Relaxed structures from a DFT study of CH3C(CH2)(CH3)NH2 adsorbed on Ni(111)

They can include metastable forms and reference structures, such as a clean host or a free molecule. Learned potentials proposed many of the starting structures, and made any amorphous part.

A slab (C4H10NNi64, net moment 39.2 μB), relaxed in rev-vdW-DF2 with the first 32 atoms held:
79
Lattice="9.8909 0 0 -4.9455 8.5658 0 0 0 25" pbc="T T F"
Ni 0 0 6
Ni 2.473 0 6
Ni 4.946 0 6
Ni 7.418 0 6
Ni -1.236 2.141 6
Ni 1.236 2.141 6
Ni 3.709 2.141 6
Ni 6.182 2.141 6
Ni -2.473 4.283 6
Ni 0 4.283 6
Ni 2.473 4.283 6
Ni 4.946 4.283 6
Ni -3.709 6.424 6
Ni -1.236 6.424 6
Ni 1.236 6.424 6
Ni 3.709 6.424 6
Ni 0 1.428 8.019
Ni 2.473 1.428 8.019
Ni 4.946 1.428 8.019
Ni 7.418 1.428 8.019
Ni -1.236 3.569 8.019
Ni 1.236 3.569 8.019
Ni 3.709 3.569 8.019
Ni 6.182 3.569 8.019
Ni -2.473 5.71 8.019
Ni 0 5.71 8.019
Ni 2.473 5.71 8.019
Ni 4.946 5.71 8.019
Ni -3.709 7.852 8.019
Ni -1.236 7.852 8.019
Ni 1.236 7.852 8.019
Ni 3.709 7.852 8.019
Ni 1.245 0.71 10.02
Ni 3.713 0.71 10.02
Ni 6.18 0.71 10.022
Ni 8.658 0.714 10.021
Ni 0.005 2.855 10.028
Ni 2.479 2.861 10.029
Ni 4.949 2.864 10.03
Ni 7.42 2.854 10.025
Ni -1.235 4.993 10.031
Ni 6.166 4.982 10.05
Ni -2.475 7.128 10.024
Ni 0.005 7.13 10.021
Ni 2.486 7.131 10.046
Ni 4.937 7.13 10.044
Ni 1.259 4.982 10.055
Ni 3.717 5.007 10.077
Ni 0.017 0.029 12.003
Ni 7.408 0.032 12.005
Ni -1.234 2.148 12.03
Ni 1.23 2.133 12.013
Ni 3.722 2.087 11.989
Ni 6.193 2.137 12.017
Ni -0.005 4.28 12.031
Ni 7.416 4.276 12.023
Ni -3.688 6.424 12.004
Ni -1.236 6.42 12.028
Ni 1.209 6.433 12.005
Ni -2.47 8.557 12.025
Ni 0.002 8.554 12.025
Ni 2.476 4.279 12.098
Ni 4.919 4.261 12.139
Ni 3.716 6.491 12.159
H 2.691 3.943 13.848
C 3.828 4.108 13.829
N 3.636 6.541 14.164
H 4.186 3.165 14.283
H 6.165 5.655 14.304
H 2.645 6.72 14.374
H 4.159 7.343 14.535
C 4.079 5.264 14.82
C 5.556 5.394 15.188
H 5.936 4.439 15.577
H 2.172 4.98 15.849
H 5.701 6.169 15.958
C 3.245 5.046 16.092
H 3.538 4.108 16.586
H 3.393 5.87 16.807

A slab (C4H10NNi64, net moment 39 μB), relaxed in rev-vdW-DF2 with the first 32 atoms held:
79
Lattice="9.8909 0 0 -4.9455 8.5658 0 0 0 25" pbc="T T F"
Ni 0 0 6
Ni 2.473 0 6
Ni 4.946 0 6
Ni 7.418 0 6
Ni -1.236 2.141 6
Ni 1.236 2.141 6
Ni 3.709 2.141 6
Ni 6.182 2.141 6
Ni -2.473 4.283 6
Ni 0 4.283 6
Ni 2.473 4.283 6
Ni 4.946 4.283 6
Ni -3.709 6.424 6
Ni -1.236 6.424 6
Ni 1.236 6.424 6
Ni 3.709 6.424 6
Ni 0 1.428 8.019
Ni 2.473 1.428 8.019
Ni 4.946 1.428 8.019
Ni 7.418 1.428 8.019
Ni -1.236 3.569 8.019
Ni 1.236 3.569 8.019
Ni 3.709 3.569 8.019
Ni 6.182 3.569 8.019
Ni -2.473 5.71 8.019
Ni 0 5.71 8.019
Ni 2.473 5.71 8.019
Ni 4.946 5.71 8.019
Ni -3.709 7.852 8.019
Ni -1.236 7.852 8.019
Ni 1.236 7.852 8.019
Ni 3.709 7.852 8.019
Ni 1.246 0.71 10.025
Ni 3.727 0.702 10.048
Ni 8.656 0.714 10.025
Ni 2.474 2.85 10.023
Ni 0.002 2.857 10.03
Ni 4.952 2.852 10.022
Ni 7.425 2.853 10.025
Ni -1.23 5.011 10.045
Ni 1.237 4.999 10.023
Ni 3.713 4.995 10.028
Ni 6.188 4.995 10.024
Ni -2.454 7.128 10.04
Ni 2.471 7.136 10.025
Ni 4.953 7.138 10.027
Ni 6.171 0.7 10.055
Ni -0.009 7.144 10.079
Ni 0.001 0.002 12.027
Ni 2.454 0.004 11.998
Ni 7.445 0.001 12.012
Ni -1.23 2.139 12.029
Ni 1.239 2.141 12.03
Ni 3.705 2.163 12.003
Ni 6.193 2.157 12.012
Ni 0.005 4.273 12.019
Ni 2.481 4.276 12.021
Ni 4.949 4.281 12.027
Ni 7.421 4.273 12.016
Ni 1.26 6.407 12.01
Ni 3.72 6.42 12.023
Ni 6.173 6.42 12.012
Ni 4.962 0.006 12.184
Ni -1.247 6.406 12.196
H 1.367 6.314 14.12
C -1.449 6.524 14.146
N 4.823 0.057 14.182
H 4.041 0.71 14.341
H -2.453 6.95 14.329
H -1.468 5.492 14.534
H 5.655 0.515 14.576
C -0.402 7.338 14.919
C 0.912 6.587 15.094
H 0.742 5.649 15.643
H 1.652 7.189 15.646
H -1.892 8.284 16.209
C -0.964 7.699 16.306
H -1.199 6.785 16.871
H -0.237 8.286 16.891

A slab (C4H10NNi64, net moment 39 μB), relaxed in rev-vdW-DF2 with the first 32 atoms held:
79
Lattice="9.8909 0 0 -4.9455 8.5658 0 0 0 25" pbc="T T F"
Ni 0 0 6
Ni 2.473 0 6
Ni 4.946 0 6
Ni 7.418 0 6
Ni -1.236 2.141 6
Ni 1.236 2.141 6
Ni 3.709 2.141 6
Ni 6.182 2.141 6
Ni -2.473 4.283 6
Ni 0 4.283 6
Ni 2.473 4.283 6
Ni 4.946 4.283 6
Ni -3.709 6.424 6
Ni -1.236 6.424 6
Ni 1.236 6.424 6
Ni 3.709 6.424 6
Ni 0 1.428 8.019
Ni 2.473 1.428 8.019
Ni 4.946 1.428 8.019
Ni 7.418 1.428 8.019
Ni -1.236 3.569 8.019
Ni 1.236 3.569 8.019
Ni 3.709 3.569 8.019
Ni 6.182 3.569 8.019
Ni -2.473 5.71 8.019
Ni 0 5.71 8.019
Ni 2.473 5.71 8.019
Ni 4.946 5.71 8.019
Ni -3.709 7.852 8.019
Ni -1.236 7.852 8.019
Ni 1.236 7.852 8.019
Ni 3.709 7.852 8.019
Ni 1.242 0.709 10.025
Ni 3.71 0.713 10.025
Ni 6.186 0.707 10.027
Ni 8.66 0.709 10.024
Ni 0.007 2.852 10.022
Ni 4.946 2.858 10.025
Ni 7.421 2.853 10.028
Ni -1.231 4.999 10.023
Ni 1.255 4.987 10.048
Ni 6.18 4.995 10.023
Ni -2.473 7.136 10.03
Ni 0.008 7.133 10.025
Ni 2.491 7.127 10.04
Ni 4.936 7.125 10.044
Ni 2.479 2.873 10.056
Ni 3.699 5.002 10.079
Ni 0.01 0.003 12.016
Ni 7.418 0.01 12.012
Ni -1.234 2.14 12.027
Ni 1.229 2.125 12.012
Ni 3.722 2.119 12.013
Ni 6.191 2.134 12.023
Ni -2.463 4.28 12.021
Ni -0.021 4.276 12.002
Ni 4.972 4.271 12.011
Ni -3.697 6.425 12.018
Ni -1.235 6.423 12.03
Ni 1.223 6.44 11.997
Ni -2.467 8.563 12.029
Ni -0.002 8.564 12.027
Ni 2.475 4.268 12.185
Ni 3.722 6.443 12.194
H 5.096 4.203 14.122
C 3.541 6.558 14.147
N 2.356 4.374 14.184
H 1.405 4.737 14.339
H 2.682 7.23 14.333
H 4.437 7.074 14.53
H 2.362 3.424 14.58
C 3.339 5.247 14.92
C 4.636 4.467 15.097
H 4.471 3.526 15.647
H 5.371 5.072 15.646
H 1.786 6.088 16.208
C 2.749 5.564 16.306
H 2.592 4.644 16.893
H 3.432 6.216 16.869
